Relaxed structures: P-3m1 HfS2(0001) on Cmc21 K2S3(110)

4 cells of HfS2(0001) on 1 of K2S3(110), with [1-100] along [1-10]; the film is strained by +1.2% and −2.5% in the plane and +0.8% along its normal. The learned potential PET-MAD placed the film on the substrate, for up to three pairs of terminations. DFT then relaxed up to 6 Å on each side of the interface, with the rest of the substrate held and the rest of the film rigid, and the same atoms of each slab alone.

The interface (16 Hf, 16 K and 56 S atoms), relaxed in r2SCAN+rVV10:
88
Lattice="6.1305 0 0 0 7.3464 0 0 0 60.48" pbc="T T F"
S 2.32 0.836 7.399
K 5.366 0.17 7.498
S 1.277 2.196 8.566
K 1.996 5.571 9.248
S 5.08 4.868 9.378
S 0.63 1.19 10.282
K 3.714 2.012 10.402
S 4.521 6.028 11.027
S 3.162 4.857 12.109
K 0.095 3.683 12.337
K 1.27 0.01 13.196
S 4.366 1.186 13.41
S 3.016 2.363 14.482
K 3.821 5.715 15.075
S 0.783 4.859 15.287
S 2.392 1.186 16.089
K 5.485 2.042 16.301
S 0.159 6.037 16.894
S 4.94 4.859 17.966
K 1.905 3.683 18.18
K 3.087 0.01 19.051
S 0.052 1.186 19.265
S 4.833 2.363 20.337
K 5.638 5.715 20.93
S 2.6 4.859 21.142
S 4.21 1.186 21.944
K 1.171 2.042 22.156
S 1.976 6.037 22.749
S 0.626 4.859 23.82
K 3.723 3.683 24.035
K 4.902 0.043 24.914
S 1.864 1.201 25.16
S 0.498 2.389 26.211
K 1.269 5.723 26.81
S 4.385 4.864 26.881
S 5.999 1.224 27.824
K 2.928 1.898 28.149
S 3.769 5.962 28.537
S 2.529 4.743 29.628
K 5.625 3.839 29.867
S 4.534 1.9 32.445
S 1.461 0.053 32.458
S 1.468 3.721 32.489
S 4.537 5.565 32.467
Hf 3.526 0.053 33.907
Hf 0.47 1.882 33.939
Hf 3.535 3.732 33.941
Hf 0.466 5.57 33.938
S 5.587 0.058 35.374
S 2.541 1.886 35.369
S 5.595 3.725 35.38
S 2.538 5.573 35.37
S 1.55 0.06 38.375
S 4.615 1.896 38.375
S 1.55 3.733 38.375
S 4.615 5.569 38.375
Hf 3.608 0.06 39.822
Hf 0.543 1.897 39.822
Hf 3.608 3.734 39.822
Hf 0.543 5.57 39.822
S 5.671 0.06 41.27
S 2.606 1.897 41.27
S 5.671 3.734 41.27
S 2.606 5.57 41.27
S 1.55 0.06 44.307
S 4.615 1.896 44.307
S 1.55 3.733 44.307
S 4.615 5.569 44.307
Hf 3.608 0.06 45.754
Hf 0.543 1.897 45.754
Hf 3.608 3.734 45.754
Hf 0.543 5.57 45.754
S 5.671 0.06 47.201
S 2.606 1.897 47.201
S 5.671 3.734 47.201
S 2.606 5.57 47.201
S 1.61 0.056 50.21
S 4.676 1.893 50.21
S 1.61 3.729 50.21
S 4.676 5.566 50.21
Hf 3.67 0.051 51.655
Hf 0.605 1.888 51.655
Hf 3.67 3.724 51.655
Hf 0.605 5.561 51.655
S 5.731 0.057 53.103
S 2.666 1.894 53.103
S 5.731 3.73 53.103
S 2.666 5.567 53.103

The strained slab of P-3m1 HfS2(0001) alone (16 Hf and 32 S atoms), relaxed in r2SCAN+rVV10:
48
Lattice="6.1305 0 0 0 7.3464 0 0 0 34.56" pbc="T T F"
S 1.474 0.064 6.971
S 4.538 1.902 6.972
S 1.473 3.736 6.972
S 4.539 5.572 6.972
Hf 3.541 0.06 8.417
Hf 0.475 1.899 8.42
Hf 3.54 3.733 8.422
Hf 0.476 5.572 8.42
S 5.599 0.065 9.864
S 2.533 1.901 9.864
S 5.597 3.739 9.865
S 2.534 5.576 9.864
S 1.556 0.07 12.861
S 4.621 1.906 12.861
S 1.556 3.743 12.861
S 4.621 5.579 12.861
Hf 3.615 0.07 14.308
Hf 0.549 1.907 14.308
Hf 3.615 3.744 14.308
Hf 0.549 5.58 14.308
S 5.678 0.07 15.756
S 2.613 1.907 15.756
S 5.678 3.744 15.756
S 2.613 5.58 15.756
S 1.556 0.07 18.793
S 4.621 1.906 18.793
S 1.556 3.743 18.793
S 4.621 5.579 18.793
Hf 3.615 0.07 20.24
Hf 0.549 1.907 20.24
Hf 3.615 3.744 20.24
Hf 0.549 5.58 20.24
S 5.678 0.07 21.687
S 2.613 1.907 21.687
S 5.678 3.744 21.687
S 2.613 5.58 21.687
S 1.617 0.066 24.696
S 4.682 1.903 24.696
S 1.617 3.739 24.696
S 4.682 5.576 24.696
Hf 3.676 0.061 26.141
Hf 0.611 1.898 26.141
Hf 3.676 3.734 26.141
Hf 0.611 5.571 26.141
S 5.738 0.067 27.589
S 2.673 1.904 27.589
S 5.738 3.74 27.589
S 2.673 5.577 27.589
